Relaxed structures: Im-3m Na(110) on Fm-3m ZrB12(100)

9 cells of Na(110) on 4 of ZrB12(100), with [1-1-1] along [011]; the film is strained by +2.0% and −3.9% in the plane and +0.6% along its normal. The learned potential PET-MAD placed the film on the substrate, for up to three pairs of terminations. DFT then relaxed up to 6 Å on each side of the interface, with the rest of the substrate held and the rest of the film rigid, and the same atoms of each slab alone.

The interface (B144Na36Zr12), relaxed in r2SCAN+rVV10:
192
Lattice="10.4484 0 0 0 10.4484 0 0 0 34.56" pbc="T T F"
B 3.676 0.275 6.972
B 8.9 0.275 6.972
B 4.969 1.526 6.963
B 10.193 1.526 6.963
B 3.676 5.499 6.972
B 8.9 5.499 6.972
B 4.969 6.75 6.963
B 10.193 6.75 6.963
B 2.029 0.072 7.192
B 7.254 0.072 7.192
B 5.166 3.155 7.245
B 10.39 3.155 7.245
B 2.029 5.296 7.192
B 7.254 5.296 7.192
B 5.166 8.379 7.245
B 10.39 8.379 7.245
Zr 2.651 2.558 7.396
Zr 7.875 2.558 7.396
Zr 2.651 7.782 7.396
Zr 7.875 7.782 7.396
B 0.992 4.239 8.118
B 6.217 4.239 8.118
B 0.992 9.463 8.118
B 6.217 9.463 8.118
B 0.922 0.889 8.207
B 6.146 0.889 8.207
B 4.322 4.308 8.197
B 9.546 4.308 8.197
B 0.922 6.114 8.207
B 6.146 6.114 8.207
B 4.322 9.532 8.197
B 9.546 9.532 8.197
B 4.394 0.838 8.44
B 9.618 0.838 8.44
B 4.394 6.062 8.44
B 9.618 6.062 8.44
B 1.733 1.701 9.502
B 6.957 1.701 9.502
B 1.74 3.482 9.47
B 3.524 3.491 9.494
B 6.965 3.482 9.47
B 8.748 3.491 9.494
B 1.733 6.925 9.502
B 6.957 6.925 9.502
B 1.74 8.707 9.47
B 3.524 8.715 9.494
B 6.965 8.707 9.47
B 8.748 8.715 9.494
B 3.518 1.706 9.595
B 8.742 1.706 9.595
B 3.518 6.931 9.595
B 8.742 6.931 9.595
Zr 0.007 0.004 10.749
Zr 5.232 0.004 10.749
Zr 0.007 5.228 10.749
Zr 5.232 5.228 10.749
B 2.579 0.823 10.783
B 7.803 0.823 10.783
B 0.857 2.624 10.758
B 4.399 2.647 10.783
B 6.081 2.624 10.758
B 9.623 2.647 10.783
B 2.602 4.366 10.756
B 7.826 4.366 10.756
B 2.579 6.047 10.783
B 7.803 6.047 10.783
B 0.857 7.848 10.758
B 6.081 7.848 10.758
B 4.399 7.872 10.783
B 9.623 7.872 10.783
B 2.602 9.59 10.756
B 7.826 9.59 10.756
B 1.726 1.726 12.025
B 3.498 1.726 12.025
B 6.95 1.726 12.025
B 8.723 1.726 12.025
B 1.726 3.498 12.025
B 3.498 3.498 12.025
B 6.95 3.498 12.025
B 8.723 3.498 12.025
B 1.726 6.95 12.025
B 3.498 6.95 12.025
B 6.95 6.95 12.025
B 8.723 6.95 12.025
B 1.726 8.723 12.025
B 3.498 8.723 12.025
B 6.95 8.723 12.025
B 8.723 8.723 12.025
B 0.908 0.917 13.246
B 4.361 0.854 13.205
B 9.579 0.869 13.211
B 4.305 4.314 13.248
B 9.538 4.313 13.249
B 0.874 4.358 13.224
B 6.094 4.354 13.225
B 4.358 6.09 13.213
B 6.133 6.142 13.247
B 9.594 6.088 13.204
B 9.529 9.54 13.247
B 0.869 9.579 13.222
B 6.091 9.574 13.226
B 6.137 0.909 13.251
B 0.923 6.141 13.256
B 4.308 9.524 13.257
Zr 2.594 2.615 14.329
Zr 7.847 2.601 14.33
Zr 7.829 7.856 14.33
Zr 2.615 7.833 14.395
B 1.771 0.037 14.483
B 6.982 0.025 14.515
B 0.016 1.775 14.499
B 5.25 1.757 14.495
B 5.176 3.449 14.486
B 10.421 3.467 14.509
B 3.463 5.202 14.509
B 8.69 5.198 14.494
B 1.771 5.254 14.514
B 7 5.271 14.485
B 0.034 6.993 14.493
B 5.247 6.985 14.509
B 5.194 8.677 14.516
B 10.408 8.68 14.485
B 3.458 10.412 14.495
B 8.675 10.429 14.503
B 6.252 4.198 15.632
B 1.024 9.425 15.641
B 4.195 1.012 15.669
B 9.416 1.034 15.698
B 1.031 4.206 15.71
B 4.194 6.254 15.709
B 9.433 6.255 15.666
B 6.242 9.416 15.715
B 0.673 0.677 15.873
B 5.884 0.667 15.917
B 4.562 4.555 15.899
B 9.78 4.565 15.914
B 0.682 5.912 15.924
B 5.895 5.889 15.9
B 4.534 9.763 15.93
B 9.777 9.778 15.884
B 3.218 1.988 16.7
B 7.216 3.223 16.681
B 8.452 7.235 16.686
B 1.642 1.611 16.809
B 6.821 1.658 16.823
B 8.438 2.013 16.785
B 2.02 3.208 16.76
B 3.646 3.539 16.787
B 8.774 3.636 16.807
B 6.899 6.814 16.797
B 3.226 7.221 16.822
B 7.241 8.438 16.779
B 1.97 8.472 16.754
B 8.846 8.807 16.819
B 1.6 6.877 16.903
B 3.562 8.847 16.912
Na 0.557 10.049 18.264
Na 4.396 0.651 18.418
Na 6.02 4.445 18.422
Na 9.784 6.158 18.422
Na 0.002 2.825 18.494
Na 2.675 5.063 18.501
Na 5.357 7.796 18.541
Na 7.79 0.031 18.556
Na 2.347 7.942 19.304
Na 2.082 2.156 21.389
Na 5.578 2.267 21.612
Na 7.828 5.659 21.586
Na 9.022 2.135 21.662
Na 0.887 5.576 21.746
Na 4.357 5.784 21.718
Na 10.179 9.087 21.656
Na 6.679 9.19 21.731
Na 3.305 9.351 21.953
Na 0.906 0.477 24.59
Na 4.389 0.477 24.59
Na 7.872 0.477 24.59
Na 3.228 3.96 24.59
Na 6.711 3.96 24.59
Na 10.194 3.96 24.59
Na 2.067 7.443 24.59
Na 5.55 7.443 24.59
Na 9.033 7.443 24.59
Na 2.067 2.223 27.564
Na 5.55 2.223 27.564
Na 9.033 2.223 27.564
Na 0.907 5.706 27.564
Na 4.389 5.706 27.564
Na 7.872 5.706 27.564
Na 3.228 9.188 27.564
Na 6.711 9.188 27.564
Na 10.194 9.188 27.564

The strained slab of Im-3m Na(110) alone (Na36), relaxed in r2SCAN+rVV10:
36
Lattice="10.4484 0 0 0 10.4484 0 0 0 22.4" pbc="T T F"
Na 0.909 0.468 6.794
Na 4.39 0.452 6.807
Na 7.869 0.465 6.782
Na 3.227 3.927 6.789
Na 6.715 3.949 6.791
Na 10.197 3.944 6.799
Na 2.102 7.423 6.788
Na 5.582 7.432 6.801
Na 9.064 7.43 6.787
Na 2.063 2.202 9.706
Na 5.543 2.215 9.701
Na 9.024 2.194 9.699
Na 0.909 5.683 9.697
Na 4.393 5.678 9.697
Na 7.87 5.694 9.705
Na 3.225 9.16 9.71
Na 6.714 9.187 9.707
Na 10.195 9.167 9.697
Na 0.901 0.461 12.644
Na 4.384 0.461 12.644
Na 7.867 0.461 12.644
Na 3.223 3.944 12.644
Na 6.706 3.944 12.644
Na 10.189 3.944 12.644
Na 2.062 7.427 12.644
Na 5.545 7.427 12.644
Na 9.028 7.427 12.644
Na 2.062 2.207 15.618
Na 5.545 2.207 15.618
Na 9.028 2.207 15.618
Na 0.901 5.689 15.618
Na 4.384 5.689 15.618
Na 7.867 5.689 15.618
Na 3.223 9.172 15.618
Na 6.706 9.172 15.618
Na 10.189 9.172 15.618

The interface (B144Na36Zr12), relaxed in r2SCAN+rVV10:
192
Lattice="10.4484 0 0 0 10.4484 0 0 0 34.56" pbc="T T F"
B 0.998 0.994 6.743
B 6.223 0.994 6.743
B 4.235 4.23 6.743
B 9.459 4.23 6.743
B 0.998 6.218 6.743
B 6.223 6.218 6.743
B 4.235 9.454 6.743
B 9.459 9.454 6.743
B 4.634 0.591 6.813
B 9.858 0.591 6.813
B 0.591 4.636 6.802
B 5.815 4.636 6.802
B 4.634 5.815 6.813
B 9.858 5.815 6.813
B 0.591 9.86 6.802
B 5.815 9.86 6.802
B 1.963 1.96 7.587
B 7.187 1.96 7.587
B 3.266 3.268 7.59
B 8.491 3.268 7.59
B 1.963 7.184 7.587
B 7.187 7.184 7.587
B 3.266 8.492 7.59
B 8.491 8.492 7.59
B 3.645 1.582 7.794
B 8.87 1.582 7.794
B 1.581 3.642 7.786
B 6.806 3.642 7.786
B 3.645 6.807 7.794
B 8.87 6.807 7.794
B 1.581 8.866 7.786
B 6.806 8.866 7.786
B 2.582 0.85 9.001
B 7.806 0.85 9.001
B 0.852 2.583 9.001
B 4.378 2.639 9.002
B 6.076 2.583 9.001
B 9.603 2.639 9.002
B 2.632 4.377 9.002
B 7.856 4.377 9.002
B 2.582 6.074 9.001
B 7.806 6.074 9.001
B 0.852 7.808 9.001
B 6.076 7.808 9.001
B 4.378 7.863 9.002
B 9.603 7.863 9.002
B 2.632 9.601 9.002
B 7.856 9.601 9.002
Zr 0.002 5.222 9.243
Zr 5.226 5.222 9.243
Zr 0.002 10.446 9.243
Zr 5.226 10.446 9.243
B 1.718 1.715 10.266
B 3.487 1.74 10.276
B 6.942 1.715 10.266
B 8.712 1.74 10.276
B 1.741 3.482 10.28
B 3.51 3.511 10.263
B 6.965 3.482 10.28
B 8.734 3.511 10.263
B 1.718 6.939 10.266
B 6.942 6.939 10.266
B 3.487 6.964 10.276
B 8.712 6.964 10.276
B 1.741 8.707 10.28
B 3.51 8.736 10.263
B 6.965 8.707 10.28
B 8.734 8.736 10.263
B 0.886 0.886 11.479
B 4.338 0.886 11.479
B 6.111 0.886 11.479
B 9.562 0.886 11.479
B 0.886 4.338 11.479
B 4.338 4.338 11.479
B 6.111 4.338 11.479
B 9.562 4.338 11.479
B 0.886 6.111 11.479
B 4.338 6.111 11.479
B 6.111 6.111 11.479
B 9.562 6.111 11.479
B 0.886 9.562 11.479
B 4.338 9.562 11.479
B 6.111 9.562 11.479
B 9.562 9.562 11.479
Zr 7.836 2.611 12.595
Zr 2.611 7.833 12.609
B 6.991 0.047 12.755
B 8.681 0.048 12.756
B 5.261 1.767 12.756
B 10.411 1.768 12.757
Zr 2.612 2.615 12.817
B 5.262 3.457 12.757
B 10.41 3.458 12.757
B 6.992 5.177 12.757
B 8.682 5.178 12.755
B 1.766 5.262 12.757
B 3.456 5.26 12.755
B 0.043 6.991 12.756
B 5.183 6.994 12.754
Zr 7.836 7.837 12.822
B 0.042 8.681 12.755
B 5.18 8.684 12.757
B 1.769 10.412 12.757
B 3.458 10.41 12.758
B 0.841 0.843 13.998
B 4.38 0.848 13.996
B 6.157 0.94 14.048
B 9.512 0.942 14.045
B 6.16 4.283 14.046
B 9.516 4.285 14.05
B 0.845 4.378 13.996
B 4.382 4.382 13.998
B 6.063 6.061 13.988
B 9.606 6.065 13.986
B 0.935 6.158 14.05
B 4.285 6.162 14.04
B 0.939 9.513 14.041
B 6.068 9.609 13.986
B 9.609 9.612 13.988
B 4.289 9.517 14.052
B 1.719 1.72 15.103
B 3.511 1.719 15.106
B 1.714 3.506 15.106
B 3.504 3.504 15.102
B 6.949 6.94 15.081
B 8.726 6.937 15.084
B 6.946 8.736 15.085
B 8.724 8.733 15.08
B 6.888 1.671 15.481
B 8.787 1.669 15.496
B 6.884 3.558 15.498
B 8.789 3.557 15.485
B 1.67 6.893 15.482
B 3.557 6.891 15.483
B 1.664 8.786 15.488
B 3.559 8.785 15.488
Zr 10.444 5.248 16.149
Zr 5.238 10.43 16.15
Zr 5.223 5.239 16.15
Zr 10.438 10.432 16.151
B 7.83 0.471 16.282
B 7.843 4.756 16.282
B 2.614 5.711 16.338
B 0.488 7.839 16.329
B 4.737 7.837 16.329
B 2.61 9.969 16.335
B 5.724 2.611 16.371
B 9.951 2.612 16.37
B 2.619 1.206 16.494
B 1.194 2.608 16.503
B 4.032 2.616 16.5
B 2.605 4.026 16.49
B 7.836 6.433 16.496
B 6.424 7.833 16.454
B 9.25 7.837 16.453
B 7.837 9.243 16.492
Na 2.61 7.847 18.369
Na 8.284 0.785 18.978
Na 7.371 4.452 18.979
Na 6.059 7.969 19.049
Na 1.643 0.692 19.082
Na 4.841 1.506 19.128
Na 0.366 3.732 19.129
Na 3.561 4.547 19.075
Na 9.605 7.716 19.051
Na 1.481 6.132 21.779
Na 3.768 9.539 21.776
Na 4.992 6.077 21.929
Na 0.262 9.578 21.932
Na 9.556 2.534 22.014
Na 2.619 2.612 22.038
Na 6.136 2.665 22.012
Na 8.457 6.079 21.994
Na 7.247 9.566 21.995
Na 1.464 0.862 24.875
Na 4.947 0.862 24.875
Na 8.429 0.862 24.875
Na 0.303 4.344 24.875
Na 3.786 4.344 24.875
Na 7.269 4.344 24.875
Na 2.625 7.827 24.875
Na 6.107 7.827 24.875
Na 9.59 7.827 24.875
Na 2.625 2.607 27.849
Na 6.108 2.607 27.849
Na 9.591 2.607 27.849
Na 1.464 6.09 27.849
Na 4.947 6.09 27.849
Na 8.43 6.09 27.849
Na 0.303 9.573 27.849
Na 3.786 9.573 27.849
Na 7.269 9.573 27.849
